Relaxed structures from a DFT study of interstitial B in SiGe (F-43m)

They can include metastable forms and reference structures, such as a clean host or a free molecule. Learned potentials proposed many of the starting structures, and made any amorphous part.

A periodic cell (BGe128Si128, charge -1), relaxed in DD-r2SCAN (7.7% exact exchange):
257
Lattice="-11.077 11.077 11.077 11.077 -11.077 11.077 11.077 11.077 -11.077" pbc="T T T"
Si 15.226 6.925 -6.921
Si 6.932 9.69 -6.921
Si 6.928 15.221 -6.923
Ge 13.843 5.54 -5.534
Ge 5.542 8.307 -5.54
Ge 11.079 8.305 -5.538
Ge 8.313 11.074 -5.539
Si 6.926 6.92 -4.154
Si 9.694 9.691 -4.153
Si 6.918 12.457 -4.161
Si 15.234 4.177 -4.132
Si 12.466 6.927 -4.144
Si 4.151 15.226 -4.147
Ge 13.849 2.779 -2.764
Ge 5.537 5.521 -2.791
Ge 11.075 5.535 -2.774
Ge 8.311 8.305 -2.767
Ge 5.536 11.074 -2.772
Ge 11.076 11.073 -2.767
Ge 8.299 13.837 -2.774
Ge 5.535 16.551 -2.705
Si 15.235 1.386 -1.384
Si 6.932 4.14 -1.409
Si 12.465 4.166 -1.379
Si 4.157 6.912 -1.4
Si 9.702 6.923 -1.38
Si 1.388 9.69 -1.389
Si 6.921 9.689 -1.387
Si 4.152 12.457 -1.384
Si 9.677 12.458 -1.396
Si 4.143 18.008 -1.403
Si 6.925 15.188 -1.344
Ge 13.874 0.004 0.027
Ge 5.542 2.764 -0.022
Ge 11.072 2.775 -0.008
Ge 16.619 2.769 -0.001
Ge 2.774 5.533 -0.011
Ge 8.309 5.531 -0.013
Ge 13.851 5.556 0.01
Ge 0.008 8.305 -0.009
Ge 5.537 8.3 -0.007
Ge 11.089 8.309 0.008
Ge 2.769 11.073 -0.001
Ge 8.303 11.072 0
Ge 5.534 13.818 0.027
Ge 2.763 16.62 -0.008
Si 9.683 -1.374 1.379
Si 15.247 -1.384 1.402
Si 1.393 1.376 1.372
Si 6.926 1.389 1.376
Si 12.458 1.389 1.382
Si 18.005 1.382 1.383
Si -1.374 4.146 1.381
Si 4.161 4.144 1.372
Si 9.709 4.172 1.385
Si 15.233 4.154 1.382
Si 1.392 6.912 1.381
Si 6.927 6.917 1.376
Si 12.514 6.973 1.408
Si 4.156 9.687 1.383
Si 9.693 9.693 1.382
Si 6.922 12.445 1.402
Si 1.384 12.459 1.382
Si 4.149 15.234 1.382
Si 1.366 17.983 1.385
Ge -2.612 8.15 2.675
Ge 13.846 -2.763 2.776
Ge 8.287 -2.749 2.764
Ge 0.007 -0.005 2.761
Ge 5.542 -0.004 2.761
Ge 11.072 0.005 2.768
Ge 16.624 0.002 2.782
Ge 2.799 2.738 2.759
Ge -2.762 2.764 2.766
Ge 8.316 2.777 2.763
Ge 13.843 2.773 2.769
Ge 0.07 5.468 2.768
Ge 5.543 5.531 2.761
Ge 11.104 5.566 2.77
Ge 2.774 8.3 2.766
Ge 8.309 8.303 2.764
Ge 0.009 11.065 2.764
Ge 5.536 11.067 2.782
Ge 2.765 13.849 2.769
Ge 8.301 13.846 2.776
Ge -0.028 16.588 2.77
Ge -2.765 19.383 2.764
Ge 2.76 19.376 2.763
Si -1.378 1.378 4.149
Si -1.297 6.834 4.147
Si 4.16 6.916 4.149
Si -1.385 12.441 4.14
Si 15.23 -4.152 4.152
Si 9.659 -4.121 4.156
Si 1.387 -1.388 4.153
Si 6.914 -1.376 4.156
Si 12.454 -1.38 4.156
Si 4.169 1.369 4.154
Si 9.69 1.389 4.156
Si 15.221 1.384 4.158
Si 1.433 4.105 4.155
Si 6.926 4.151 4.153
Si 12.466 4.159 4.159
Si 9.696 6.924 4.156
Si 1.394 9.687 4.154
Si 6.925 9.683 4.156
Si 4.154 12.471 4.158
Si 9.69 12.462 4.152
Si 1.379 15.226 4.159
Si -1.386 17.996 4.156
Si -3.627 9.165 4.505
Ge 8.295 -5.526 5.543
Ge 13.831 -5.526 5.533
Ge 5.532 -2.764 5.544
Ge 11.064 -2.757 5.543
Ge 2.775 -0.007 5.54
Ge 8.302 0.006 5.544
Ge 13.831 0.003 5.55
Ge 0.014 2.75 5.536
Ge 5.545 2.763 5.54
Ge 11.075 2.772 5.543
Ge 16.609 2.767 5.538
Ge -2.745 5.509 5.538
Ge 2.788 5.524 5.536
Ge 8.31 5.535 5.539
Ge 13.856 5.548 5.537
Ge 0.029 8.283 5.538
Ge 5.54 8.302 5.538
Ge 11.079 8.313 5.533
Ge 2.771 11.083 5.538
Ge 8.308 11.073 5.537
Ge -0.01 13.836 5.537
Ge 5.535 13.861 5.55
Ge -2.775 16.613 5.533
Ge -5.494 8.134 5.653
Ge -2.596 11.032 5.653
Si -4.197 12.42 6.808
Si 9.683 -6.916 6.92
Si 6.916 -4.144 6.934
Si 12.454 -4.146 6.92
Si 4.155 -1.382 6.936
Si 9.682 -1.378 6.934
Si 15.23 -1.386 6.918
Si 1.389 1.375 6.925
Si 6.92 1.383 6.936
Si 12.438 1.381 6.945
Si -1.371 4.132 6.923
Si 4.163 4.149 6.925
Si 9.688 4.149 6.933
Si 1.406 6.909 6.923
Si 6.924 6.921 6.924
Si 12.466 6.931 6.92
Si 4.157 9.697 6.916
Si 9.695 9.689 6.923
Si 1.389 12.464 6.93
Si 6.923 12.462 6.918
Si -1.393 15.226 6.92
Si -4.114 6.81 7.021
Si -1.272 9.652 7.021
Ge 5.534 -5.503 8.344
Ge 11.075 -5.537 8.304
Ge 2.77 -2.762 8.325
Ge 8.298 -2.76 8.32
Ge 13.847 -2.769 8.302
Ge 5.531 0.006 8.327
Ge 11.041 0.004 8.344
Ge 2.767 2.771 8.304
Ge 8.3 2.768 8.325
Ge 13.836 2.766 8.313
Ge 0.001 5.537 8.304
Ge 5.542 5.539 8.31
Ge 11.08 5.54 8.303
Ge -2.753 8.291 8.334
Ge 2.778 8.316 8.303
Ge 8.31 8.303 8.31
Ge -5.534 11.072 8.262
Ge 5.541 11.078 8.305
Ge -2.802 13.815 8.25
Ge 0.064 11.08 8.372
Si 6.925 -6.927 9.688
Si 12.466 -6.928 9.679
Si 9.692 -4.154 9.689
Si 1.383 -1.373 9.702
Si 6.918 -1.38 9.716
Si 4.138 1.4 9.702
Si 12.449 4.15 9.698
Si 1.379 4.159 9.687
Si 6.91 4.155 9.702
Si -1.375 6.913 9.713
Si 4.157 6.938 9.681
Si 9.692 6.913 9.697
Si -4.159 9.697 9.677
Si 1.427 9.69 9.733
Si 6.926 9.694 9.69
Si -6.915 12.453 9.663
Si -1.393 12.472 9.674
Si 4.166 -4.097 9.753
Si 9.635 1.372 9.753
Ge 11.082 -8.313 11.066
Ge 8.309 -5.547 11.068
Ge 2.758 0.012 11.089
Ge -0.034 2.783 11.055
Ge 5.525 2.78 11.089
Ge 11.059 2.764 11.087
Ge -2.778 5.535 11.087
Ge 8.306 5.526 11.085
Ge 2.755 5.572 11.055
Ge -5.546 8.31 11.062
Ge 0.003 8.316 11.087
Ge 5.543 8.312 11.077
Ge 11.084 8.306 11.064
Ge -8.303 11.073 11.056
Ge -2.772 11.084 11.062
Ge 8.315 11.078 11.07
Ge 5.518 -2.666 11.171
Ge 8.204 0.02 11.171
Si 6.914 -4.163 12.439
Si 9.701 -1.376 12.439
Si 1.345 1.416 12.429
Si 4.122 4.193 12.429
Si 9.642 4.101 12.485
Si -1.398 4.161 12.468
Si -4.165 6.932 12.456
Si 1.377 6.936 12.468
Si 6.922 6.922 12.459
Si -6.929 9.689 12.453
Si 9.698 9.688 12.453
Si 4.245 -1.125 12.585
Si 6.663 1.293 12.585
B 5.189 0.349 13.599
Ge 5.55 -5.548 13.841
Ge 2.846 -2.675 13.845
Ge -0.003 0.011 13.834
Ge 8.212 2.692 13.845
Ge 2.636 2.902 13.784
Ge -5.545 5.543 13.845
Ge 5.527 5.541 13.834
Ge -0.047 5.585 13.847
Si 4.085 1.453 14.937
Si 4.174 -4.155 15.217
Si 1.379 -1.372 15.226
Si -4.159 4.161 15.233
Si 1.316 4.222 15.232
Si 6.909 4.159 15.226
Ge 5.853 -0.315 15.422
Ge 2.792 0.071 16.505
Ge 5.467 2.746 16.505
Ge -0.014 2.784 16.61
Si 4.195 -1.342 17.885
Si 1.395 1.389 17.96
Si 4.148 4.143 17.96
Ge 2.8 -2.737 19.327
Ge 0.017 0.001 19.363
Ge -2.77 2.768 19.379
Ge 2.77 2.768 19.362
Si 1.398 -1.394 20.745
Si -1.374 1.381 20.754

A periodic cell (BGe128Si128, charge +1), relaxed in r2SCAN:
257
Lattice="-11.0935 11.0935 11.0935 11.0935 -11.0935 11.0935 11.0935 11.0935 -11.0935" pbc="T T T"
Si 9.697 6.942 -6.924
Si 9.703 12.481 -6.93
Ge 5.551 13.865 -5.552
Ge 8.315 5.547 -5.542
Ge 11.092 8.323 -5.543
Ge 8.316 11.092 -5.542
Si 4.156 4.16 -4.156
Si 15.249 4.156 -4.156
Si 6.929 6.934 -4.156
Si 12.476 6.926 -4.164
Si 9.704 9.708 -4.156
Si 6.927 12.482 -4.154
Si 9.696 4.163 -4.149
Ge 2.772 2.772 -2.771
Ge 8.314 2.772 -2.768
Ge 13.864 2.771 -2.769
Ge 5.544 5.547 -2.771
Ge 11.093 5.544 -2.77
Ge 16.638 5.545 -2.773
Ge 2.777 8.326 -2.763
Ge 8.322 8.315 -2.772
Ge 13.866 8.314 -2.776
Ge 5.548 11.069 -2.775
Si 9.706 1.387 -1.386
Si 15.251 1.385 -1.384
Si 20.795 1.387 -1.388
Si 1.384 4.157 -1.385
Si 6.928 4.16 -1.383
Si 12.478 4.158 -1.384
Si 18.022 4.157 -1.386
Si 4.155 6.93 -1.382
Si 9.707 6.931 -1.384
Si 15.25 6.929 -1.386
Si 6.938 9.7 -1.383
Si 12.479 9.703 -1.388
Si 4.138 12.467 -1.365
Si 1.372 15.233 -1.365
Ge 2.775 0.002 -0.003
Ge 8.32 0.001 0.001
Ge 13.866 -0.002 0.002
Ge 19.41 0.002 0
Ge 5.544 2.772 0.001
Ge 11.09 2.774 0.002
Ge 16.637 2.772 0.001
Ge 2.77 5.543 0.003
Ge 8.313 5.55 0
Ge 13.865 5.544 0.001
Ge 5.535 8.326 -0.004
Ge 11.095 8.317 0
Ge 8.329 11.087 -0.002
Ge 5.589 13.866 0.001
Ge 2.771 16.684 0.001
Ge 2.671 11.046 0.101
Ge -0.049 13.766 0.101
Si 2.519 13.613 0.254
Si 4.159 -1.382 1.387
Si 9.703 -1.389 1.387
Si 20.795 -1.382 1.39
Si 1.386 1.387 1.387
Si 6.931 1.387 1.386
Si 12.48 1.387 1.387
Si 18.025 1.388 1.388
Si -1.388 4.159 1.387
Si 4.157 4.157 1.388
Si 9.702 4.162 1.387
Si 15.259 4.166 1.388
Si 1.386 6.932 1.386
Si 6.925 6.938 1.391
Si 12.481 6.932 1.387
Si -1.349 9.746 1.385
Si 4.163 9.694 1.427
Si 9.711 9.702 1.389
B 1.352 12.447 1.42
Si 6.956 12.472 1.395
Si 4.138 15.233 1.4
Si -1.401 15.257 1.428
Si 1.378 18.05 1.395
Ge 0.113 11.208 2.659
Ge 2.775 -2.764 2.78
Ge 8.315 -2.777 2.776
Ge 19.41 -2.771 2.775
Ge -0.002 0.002 2.775
Ge 5.546 0.003 2.775
Ge 11.092 -0.001 2.772
Ge 16.64 -0.001 2.772
Ge -2.774 2.773 2.774
Ge 2.773 2.772 2.776
Ge 8.317 2.774 2.772
Ge 13.869 2.777 2.772
Ge -0.001 5.546 2.774
Ge 5.543 5.544 2.774
Ge 11.092 5.547 2.771
Ge -2.747 8.347 2.771
Ge 2.768 8.306 2.792
Ge 8.322 8.317 2.774
Ge 5.564 11.088 2.778
Ge 2.672 13.766 2.822
Ge -2.789 13.863 2.792
Ge -0.006 16.659 2.779
Si 1.387 9.746 4.122
Si -1.349 12.482 4.122
Si 4.155 -4.154 4.167
Si 15.25 -4.162 4.16
Si 1.383 -1.382 4.165
Si 6.928 -1.388 4.159
Si 12.477 -1.391 4.156
Si 18.022 -1.385 4.163
Si 4.161 1.387 4.165
Si 9.701 1.385 4.156
Si 15.253 1.387 4.157
Si -4.156 4.164 4.158
Si 1.385 4.159 4.161
Si 6.93 4.158 4.159
Si 12.48 4.161 4.156
Si -1.383 6.941 4.156
Si 4.161 6.923 4.17
Si 9.707 6.929 4.162
Si -4.154 9.712 4.156
Si 6.941 9.698 4.169
Si 12.48 9.704 4.162
Si 4.163 12.44 4.173
Si -4.172 15.256 4.171
Si 1.345 15.257 4.173
Ge 11.092 -2.776 5.545
Ge 16.638 -2.778 5.545
Ge 2.772 0.003 5.55
Ge 8.316 0 5.545
Ge 13.869 -0.006 5.538
Ge -0.001 2.773 5.547
Ge 11.086 2.776 5.538
Ge 8.315 5.546 5.544
Ge -2.771 5.552 5.543
Ge 13.864 5.552 5.541
Ge -5.543 8.324 5.543
Ge 0.001 8.348 5.52
Ge -2.747 11.096 5.52
Ge 8.322 11.093 5.55
Ge 5.536 13.871 5.541
Ge 2.777 16.63 5.541
Ge 8.322 -5.548 5.552
Ge 13.866 -5.543 5.553
Ge 5.545 -2.77 5.552
Ge 5.549 2.774 5.553
Ge 2.77 5.543 5.552
Ge 5.546 8.316 5.551
Ge 11.091 8.316 5.551
Ge 2.768 11.075 5.561
Ge -5.553 13.865 5.552
Ge -0.02 13.863 5.561
Si 9.707 -6.936 6.936
Si 6.929 -4.163 6.933
Si 12.475 -4.155 6.941
Si 4.157 -1.385 6.936
Si 9.697 -1.395 6.925
Si 15.249 -1.393 6.928
Si 1.385 1.389 6.935
Si 6.937 1.383 6.941
Si 12.471 1.379 6.911
Si -1.385 4.165 6.929
Si 4.159 4.158 6.938
Si 9.699 4.157 6.928
Si 15.264 4.172 6.916
Si -4.157 6.939 6.929
Si 6.934 6.931 6.937
Si 12.481 6.928 6.939
Si 1.385 6.95 6.917
Si -6.931 9.71 6.929
Si -1.383 9.712 6.927
Si 4.162 9.697 6.944
Si 9.707 9.705 6.937
Si -4.145 12.48 6.917
Si 1.386 12.481 6.935
Si 6.925 12.476 6.929
Ge 11.092 -5.549 8.323
Ge 8.315 -2.778 8.32
Ge 0.001 0 8.321
Ge 5.543 0 8.323
Ge 11.087 -0.005 8.302
Ge -2.768 2.771 8.316
Ge 2.771 2.773 8.323
Ge 8.325 2.778 8.331
Ge 13.865 2.773 8.278
Ge 5.545 5.546 8.322
Ge 11.068 5.549 8.319
Ge -5.544 5.551 8.316
Ge -0.001 5.558 8.31
Ge -2.771 8.324 8.315
Ge 2.77 8.316 8.325
Ge 8.315 8.323 8.321
Ge -5.537 11.094 8.31
Ge -0.001 11.094 8.321
Ge 5.544 11.093 8.323
Ge 8.313 13.867 8.317
Si 9.696 -4.171 9.704
Si 6.922 -1.397 9.704
Si 12.439 -1.399 9.704
Si 9.693 1.347 9.704
Si -1.384 1.387 9.707
Si 4.156 1.386 9.709
Si -4.143 4.172 9.696
Si 1.385 4.167 9.701
Si 6.929 4.157 9.711
Si -1.386 6.939 9.703
Si 4.159 6.93 9.71
Si 9.7 6.939 9.711
Si -6.923 6.952 9.696
Si -9.707 9.711 9.707
Si -4.156 9.71 9.703
Si 1.386 9.707 9.708
Si 6.931 9.708 9.71
Si -6.928 12.48 9.7
Ge 11.09 -8.321 11.094
Ge 8.314 -5.551 11.096
Ge 5.541 -2.778 11.095
Ge 11.074 -2.788 11.098
Ge 2.771 -0.002 11.093
Ge 8.305 -0.018 11.098
Ge 0.001 2.777 11.09
Ge 5.542 2.772 11.096
Ge 2.771 5.545 11.095
Ge 8.325 5.537 11.09
Ge -2.768 5.552 11.096
Ge -5.543 8.327 11.096
Ge -0.001 8.321 11.094
Ge 5.549 8.315 11.094
Ge 11.086 8.33 11.091
Si 6.949 -4.144 12.48
Si 4.158 -1.387 12.48
Si 1.385 1.388 12.48
Si 6.93 1.388 12.48
Si -1.384 4.161 12.48
Si 4.156 4.159 12.482
Si -4.167 6.929 12.479
Si 1.385 6.933 12.479
Si 6.937 6.926 12.485
Si 4.161 9.703 12.481
Ge 5.557 -5.536 13.867
Ge 2.772 -2.773 13.867
Ge 0 -0.001 13.868
Ge 5.545 0 13.867
Ge -2.765 2.776 13.873
Ge 2.771 2.774 13.87
Ge -5.546 5.549 13.892
Ge 0.001 5.547 13.868
Ge 5.543 5.545 13.867
Ge 2.772 8.318 13.865
Si 4.163 -4.155 15.251
Si -1.383 1.385 15.258
Si 4.158 1.387 15.253
Si -4.155 4.157 15.26
Si 1.385 4.162 15.257
Si -1.39 6.93 15.253
Ge 2.772 0 16.64
Ge 0.001 2.774 16.643
Si 1.387 1.386 18.028
Ge 2.77 -2.767 19.409
Ge -0.002 0.002 19.414

A periodic cell (BGe128Si128, charge -1), relaxed in r2SCAN:
257
Lattice="-11.0935 11.0935 11.0935 11.0935 -11.0935 11.0935 11.0935 11.0935 -11.0935" pbc="T T T"
Si 9.705 6.93 -6.932
Si 15.249 6.936 -6.931
Si 6.942 9.704 -6.931
Si 6.938 15.243 -6.933
Ge 13.863 5.549 -5.542
Ge 5.55 8.319 -5.548
Ge 11.096 8.318 -5.546
Ge 8.325 11.091 -5.547
Si 6.936 6.931 -4.161
Si 12.484 6.937 -4.15
Si 9.709 9.705 -4.159
Si 6.928 12.476 -4.167
Si 4.157 15.249 -4.153
Si 15.257 4.183 -4.138
Ge 13.87 2.783 -2.768
Ge 5.545 5.529 -2.795
Ge 11.091 5.543 -2.778
Ge 8.324 8.317 -2.771
Ge 5.545 11.09 -2.776
Ge 11.093 11.09 -2.771
Ge 8.312 13.857 -2.778
Ge 5.543 16.576 -2.709
Si 15.258 1.388 -1.386
Si 6.942 4.146 -1.411
Si 12.484 4.173 -1.381
Si 4.163 6.922 -1.402
Si 9.716 6.933 -1.382
Si 1.39 9.704 -1.391
Si 6.932 9.704 -1.389
Si 4.158 12.475 -1.386
Si 9.692 12.476 -1.398
Si 4.149 18.035 -1.405
Si 6.935 15.21 -1.346
Ge 13.894 0.004 0.027
Ge 5.551 2.768 -0.021
Ge 11.089 2.779 -0.008
Ge 16.644 2.773 -0.001
Ge 2.778 5.541 -0.011
Ge 8.321 5.539 -0.013
Ge 13.871 5.564 0.01
Ge 0.009 8.318 -0.009
Ge 5.546 8.312 -0.007
Ge 11.105 8.321 0.008
Ge 2.773 11.089 -0.001
Ge 8.315 11.089 0
Ge 5.542 13.839 0.027
Ge 2.767 16.644 -0.008
Si 9.698 -1.376 1.381
Si 15.27 -1.386 1.404
Si 1.395 1.379 1.374
Si 6.936 1.391 1.378
Si 12.477 1.391 1.384
Si 18.031 1.384 1.385
Si -1.376 4.152 1.383
Si 4.168 4.151 1.374
Si 9.724 4.178 1.387
Si 15.255 4.16 1.384
Si 1.394 6.922 1.383
Si 6.937 6.927 1.378
Si 12.532 6.983 1.41
Si 4.162 9.702 1.385
Si 9.707 9.707 1.384
Si 1.386 12.478 1.384
Si 6.932 12.463 1.404
Si 4.155 15.256 1.384
Si 1.368 18.01 1.387
Ge -2.618 8.164 2.678
Ge 8.3 -2.753 2.768
Ge 13.866 -2.767 2.78
Ge 0.007 -0.005 2.765
Ge 5.55 -0.004 2.765
Ge 11.088 0.005 2.772
Ge 16.649 0.002 2.786
Ge 2.803 2.743 2.763
Ge -2.766 2.768 2.77
Ge 8.328 2.782 2.768
Ge 13.864 2.777 2.773
Ge 0.069 5.477 2.773
Ge 5.551 5.539 2.765
Ge 11.121 5.575 2.774
Ge 2.778 8.312 2.77
Ge 8.321 8.315 2.768
Ge 0.009 11.082 2.768
Ge 5.544 11.084 2.786
Ge 2.769 13.869 2.773
Ge 8.313 13.867 2.78
Ge -0.028 16.612 2.774
Ge -2.769 19.412 2.768
Ge 2.764 19.405 2.768
Si -1.386 12.46 4.145
Si 15.253 -4.158 4.159
Si 9.674 -4.127 4.162
Si 1.389 -1.39 4.159
Si 6.925 -1.378 4.162
Si 12.472 -1.382 4.162
Si -1.38 1.38 4.155
Si 4.175 1.371 4.16
Si 9.704 1.391 4.162
Si 15.244 1.386 4.164
Si 1.435 4.111 4.161
Si 6.936 4.157 4.159
Si 12.484 4.166 4.165
Si -1.3 6.846 4.153
Si 4.166 6.926 4.155
Si 9.71 6.934 4.162
Si 1.396 9.701 4.16
Si 6.935 9.698 4.162
Si 4.16 12.489 4.164
Si 9.704 12.48 4.159
Si 1.381 15.249 4.165
Si -3.63 9.176 4.517
Ge 13.851 -5.534 5.541
Ge 2.779 -0.007 5.548
Ge 0.014 2.755 5.544
Ge 5.553 2.767 5.548
Ge 16.634 2.771 5.546
Ge -2.749 5.518 5.546
Ge 2.792 5.532 5.544
Ge 8.322 5.544 5.548
Ge 13.876 5.556 5.545
Ge 0.028 8.295 5.546
Ge 5.549 8.314 5.546
Ge 11.096 8.325 5.541
Ge 2.775 11.099 5.546
Ge 8.32 11.09 5.545
Ge -0.01 13.857 5.545
Ge -2.779 16.638 5.541
Ge 8.308 -5.534 5.551
Ge 5.541 -2.768 5.552
Ge 11.081 -2.761 5.551
Ge 8.314 0.006 5.552
Ge 13.852 0.003 5.558
Ge 11.091 2.777 5.551
Ge 5.543 13.882 5.558
Ge -5.504 8.146 5.661
Ge -2.6 11.05 5.661
Si -4.204 12.439 6.819
Si 9.698 -6.926 6.93
Si 6.926 -4.15 6.944
Si 12.472 -4.152 6.93
Si 4.161 -1.384 6.946
Si 9.696 -1.38 6.944
Si 15.253 -1.388 6.928
Si 1.391 1.377 6.936
Si 6.93 1.385 6.946
Si -1.373 4.138 6.934
Si 4.169 4.155 6.936
Si 9.702 4.155 6.943
Si 1.408 6.919 6.934
Si 6.934 6.931 6.934
Si 12.485 6.941 6.93
Si 4.164 9.711 6.927
Si 9.709 9.704 6.933
Si 1.391 12.483 6.94
Si 6.934 12.48 6.928
Si -1.395 15.248 6.93
Si 12.456 1.383 6.955
Si -4.12 6.82 7.03
Si -1.274 9.666 7.03
Ge 11.092 -5.546 8.316
Ge 2.774 -2.766 8.337
Ge 8.311 -2.764 8.332
Ge 13.867 -2.773 8.314
Ge 5.54 0.006 8.339
Ge 2.771 2.775 8.316
Ge 8.312 2.772 8.337
Ge 13.857 2.77 8.325
Ge 0.001 5.545 8.316
Ge 5.55 5.547 8.322
Ge 11.096 5.549 8.315
Ge -2.757 8.303 8.347
Ge 2.782 8.328 8.315
Ge 8.322 8.316 8.323
Ge -5.542 11.088 8.275
Ge 5.549 11.095 8.317
Ge -2.806 13.836 8.263
Ge 5.542 -5.511 8.357
Ge 11.057 0.004 8.356
Ge 0.064 11.096 8.384
Si 6.935 -6.937 9.702
Si 12.485 -6.939 9.694
Si 9.706 -4.16 9.703
Si 1.386 -1.375 9.717
Si 6.928 -1.382 9.73
Si 4.144 1.402 9.717
Si 1.381 4.165 9.701
Si 6.921 4.16 9.717
Si 12.467 4.156 9.713
Si -1.377 6.923 9.727
Si 4.163 6.948 9.696
Si 9.707 6.923 9.711
Si -4.165 9.712 9.692
Si 1.429 9.704 9.747
Si 6.936 9.708 9.704
Si -6.925 12.472 9.677
Si -1.395 12.491 9.688
Si 4.172 -4.103 9.767
Si 9.649 1.375 9.767
Ge 11.099 -8.325 11.083
Ge 8.322 -5.556 11.084
Ge 2.763 0.013 11.106
Ge -0.034 2.787 11.072
Ge 5.534 2.784 11.106
Ge 11.075 2.768 11.104
Ge -2.782 5.543 11.104
Ge 8.318 5.534 11.101
Ge 2.759 5.58 11.072
Ge -5.555 8.322 11.079
Ge 0.003 8.328 11.104
Ge 5.551 8.324 11.093
Ge 11.101 8.318 11.081
Ge -8.315 11.089 11.072
Ge -2.776 11.101 11.079
Ge 8.327 11.094 11.086
Ge 5.527 -2.67 11.187
Ge 8.216 0.02 11.187
Si 1.348 1.418 12.448
Si 4.128 4.198 12.448
Si 6.924 -4.17 12.456
Si 9.716 -1.378 12.456
Si 9.656 4.107 12.503
Si -1.4 4.167 12.487
Si -4.171 6.942 12.475
Si 1.379 6.946 12.487
Si 6.932 6.932 12.478
Si -6.939 9.703 12.471
Si 9.713 9.703 12.471
Si 4.253 -1.126 12.604
Si 6.672 1.293 12.604
B 5.199 0.347 13.62
Ge 2.642 2.904 13.806
Ge 5.558 -5.556 13.861
Ge 2.85 -2.678 13.865
Ge -0.003 0.01 13.854
Ge 8.224 2.696 13.865
Ge 5.536 5.55 13.854
Ge -5.553 5.551 13.865
Ge -0.046 5.592 13.868
Si 4.094 1.452 14.96
Si 4.18 -4.161 15.239
Si 1.381 -1.374 15.249
Si 6.92 4.166 15.249
Si -4.166 4.167 15.255
Si 1.319 4.227 15.254
Ge 5.862 -0.316 15.45
Ge 2.796 0.071 16.53
Ge 5.475 2.751 16.53
Ge -0.014 2.788 16.635
Si 4.201 -1.344 17.912
Si 1.397 1.392 17.987
Si 4.154 4.149 17.987
Ge 2.804 -2.741 19.356
Ge 0.017 0.001 19.392
Ge -2.774 2.772 19.407
Ge 2.774 2.772 19.391
Si 1.4 -1.396 20.776
Si -1.376 1.383 20.785
